Relaxed structures: R-3m Bi(0001) on I4/mmm Gd2BiO2(103)

6 cells of Bi(0001) on 3 of Gd2BiO2(103), with [2-1-10] along [3-1-1]; the film is strained by +1.1% and −3.3% in the plane and +2.0% along its normal. The learned potential PET-MAD placed the film on the substrate, for up to three pairs of terminations. DFT then relaxed up to 6 Å on each side of the interface, with the rest of the substrate held and the rest of the film rigid, and the same atoms of each slab alone.

The interface (48 Bi, 24 Gd and 24 O atoms), relaxed in r2SCAN+rVV10:
96
Lattice="1.941 8.919 0 -11.6463 0 0 0 0 35.84" pbc="T T F"
O -7.765 3.682 6.698
O -3.883 3.682 6.698
O -0.001 3.682 6.698
Gd -9.711 4.493 7.386
Gd -5.829 4.493 7.386
Gd -1.947 4.493 7.386
Gd -7.767 1.632 7.542
Gd -3.885 1.632 7.542
Gd -0.003 1.632 7.542
Bi -7.779 7.454 7.501
Bi -3.897 7.454 7.501
Bi -0.014 7.454 7.501
O -9.707 2.448 8.172
O -5.825 2.448 8.172
O -1.943 2.448 8.172
O -7.766 1.285 9.679
O -3.883 1.285 9.679
O -0.001 1.285 9.679
Gd -9.708 2.098 10.41
Gd -5.826 2.098 10.41
Gd -1.944 2.098 10.41
Bi -7.762 5.048 10.36
Bi -3.88 5.048 10.36
Bi 0.002 5.048 10.36
Gd -9.707 8.075 10.367
Gd -5.826 8.075 10.367
Gd -1.943 8.075 10.367
O -9.707 0 11.084
O -5.825 0 11.084
O -1.943 0 11.084
O -9.7 7.656 12.573
O -5.828 7.672 12.575
O -1.945 7.662 12.573
Bi -7.766 2.662 13.203
Bi -3.877 2.658 13.199
Bi -0.005 2.666 13.195
Gd -9.69 5.537 13.31
Gd -5.827 5.548 13.283
Gd -1.942 5.543 13.297
Gd -7.768 8.523 13.323
Gd -3.885 8.526 13.322
Gd -0.002 8.505 13.31
O -3.886 6.398 14.038
O 0.009 6.375 14.04
O -7.76 6.4 14.069
O -9.673 5.116 15.537
O -5.816 5.12 15.484
O -1.942 5.143 15.519
Bi -3.848 0.102 16.236
Bi -0.151 0.103 16.177
Gd -5.794 2.996 16.208
Gd -1.948 3.014 16.229
Gd -3.893 5.949 16.228
Gd 0.01 5.92 16.233
Bi -7.835 0.065 16.263
Gd -9.679 3.02 16.299
Gd -7.725 5.934 16.264
O -7.702 3.804 16.935
O -3.891 3.832 16.904
O -0.003 3.8 16.893
Bi -6.284 1.348 19.2
Bi -1.054 7.276 19.245
Bi -8.484 8.754 19.16
Bi -9.596 4.429 19.449
Bi -5.344 5.766 19.355
Bi -2.051 2.77 19.51
Bi -3.604 7.808 20.822
Bi -1.237 0.247 20.942
Bi -8.741 1.868 20.887
Bi -4.599 3.279 21.002
Bi -7.799 6.34 21.002
Bi -0.429 4.813 21.087
Bi -3.89 0.82 23.423
Bi 0.31 2.314 23.414
Bi -7.144 3.792 23.412
Bi -2.949 5.272 23.426
Bi 1.28 6.759 23.45
Bi -6.153 8.26 23.429
Bi -6.4 1.31 25.066
Bi -2.195 2.796 25.066
Bi -9.635 4.282 25.066
Bi -5.429 5.769 25.066
Bi -1.224 7.256 25.066
Bi -8.665 8.742 25.066
Bi -1.513 0.3 27.644
Bi -8.954 1.786 27.644
Bi -4.748 3.273 27.644
Bi -0.542 4.759 27.644
Bi -7.983 6.246 27.644
Bi -3.778 7.732 27.644
Bi -4.035 0.791 29.272
Bi 0.171 2.277 29.272
Bi -7.27 3.764 29.272
Bi -3.064 5.25 29.272
Bi 1.141 6.737 29.272
Bi -6.3 8.223 29.272

The slab of I4/mmm Gd2BiO2(103) alone (12 Bi, 24 Gd and 24 O atoms), relaxed in r2SCAN+rVV10:
60
Lattice="1.941 8.919 0 -11.6463 0 0 0 0 24" pbc="T T F"
O -7.765 3.682 6.889
O -3.883 3.682 6.889
O -0.001 3.682 6.889
Gd -9.711 4.493 7.577
Gd -5.829 4.493 7.577
Gd -1.947 4.493 7.577
Gd -7.767 1.632 7.733
Gd -3.885 1.632 7.733
Gd -0.003 1.632 7.733
Bi -7.779 7.454 7.692
Bi -3.897 7.454 7.692
Bi -0.014 7.454 7.692
O -9.707 2.448 8.364
O -5.825 2.448 8.364
O -1.943 2.448 8.364
O -7.766 1.285 9.87
O -3.883 1.285 9.87
O -0.001 1.285 9.87
Gd -9.708 2.098 10.601
Gd -5.826 2.098 10.601
Gd -1.944 2.098 10.601
Bi -7.762 5.048 10.55
Bi -3.88 5.048 10.55
Bi 0.002 5.048 10.55
Gd -9.707 8.075 10.558
Gd -5.826 8.075 10.558
Gd -1.943 8.075 10.558
O -9.707 0 11.275
O -5.825 0 11.275
O -1.943 0 11.275
O -9.709 7.597 12.752
O -5.82 7.598 12.753
O -1.941 7.606 12.757
Bi -7.775 2.554 13.485
Bi -3.876 2.561 13.477
Bi 0.012 2.556 13.487
Gd -9.708 5.474 13.472
Gd -5.821 5.476 13.469
Gd -1.939 5.484 13.478
Gd -7.765 8.452 13.524
Gd -3.883 8.465 13.528
Gd 0.002 8.464 13.528
O -7.764 6.287 14.204
O -3.882 6.31 14.22
O 0.001 6.31 14.222
O -9.709 5.035 15.71
O -5.815 5.024 15.701
O -1.941 5.045 15.715
Gd -7.76 5.887 16.38
Gd -3.887 5.906 16.389
Gd 0.004 5.907 16.392
Gd -9.709 2.96 16.541
Gd -5.819 2.954 16.531
Gd -1.941 2.966 16.534
Bi -9.584 8.87 16.504
Bi -5.936 8.863 16.498
Bi -1.935 8.891 16.472
O -7.758 3.791 17.224
O -3.881 3.806 17.223
O -0.006 3.809 17.23

The strained slab of R-3m Bi(0001) alone (36 Bi atoms), relaxed in r2SCAN+rVV10:
36
Lattice="1.941 8.919 0 -11.6463 0 0 0 0 23.04" pbc="T T F"
Bi -6.317 1.332 6.511
Bi -2.112 2.818 6.511
Bi -9.553 4.305 6.511
Bi -5.347 5.791 6.511
Bi -1.141 7.278 6.511
Bi -8.582 8.764 6.511
Bi -1.383 0.336 8.154
Bi -8.824 1.823 8.154
Bi -4.618 3.309 8.154
Bi -0.412 4.796 8.154
Bi -7.853 6.282 8.154
Bi -3.648 7.769 8.154
Bi -3.932 0.813 10.689
Bi 0.273 2.3 10.689
Bi -7.168 3.786 10.689
Bi -2.962 5.273 10.689
Bi 1.244 6.759 10.689
Bi -6.197 8.246 10.689
Bi -6.44 1.304 12.32
Bi -2.234 2.791 12.32
Bi -9.675 4.277 12.32
Bi -5.469 5.764 12.32
Bi -1.264 7.25 12.32
Bi -8.704 8.737 12.32
Bi -1.553 0.294 14.898
Bi -8.993 1.781 14.898
Bi -4.788 3.267 14.898
Bi -0.582 4.754 14.898
Bi -8.023 6.24 14.898
Bi -3.817 7.727 14.898
Bi -4.074 0.785 16.525
Bi 0.131 2.272 16.525
Bi -7.31 3.759 16.525
Bi -3.104 5.245 16.525
Bi 1.102 6.731 16.525
Bi -6.339 8.218 16.525
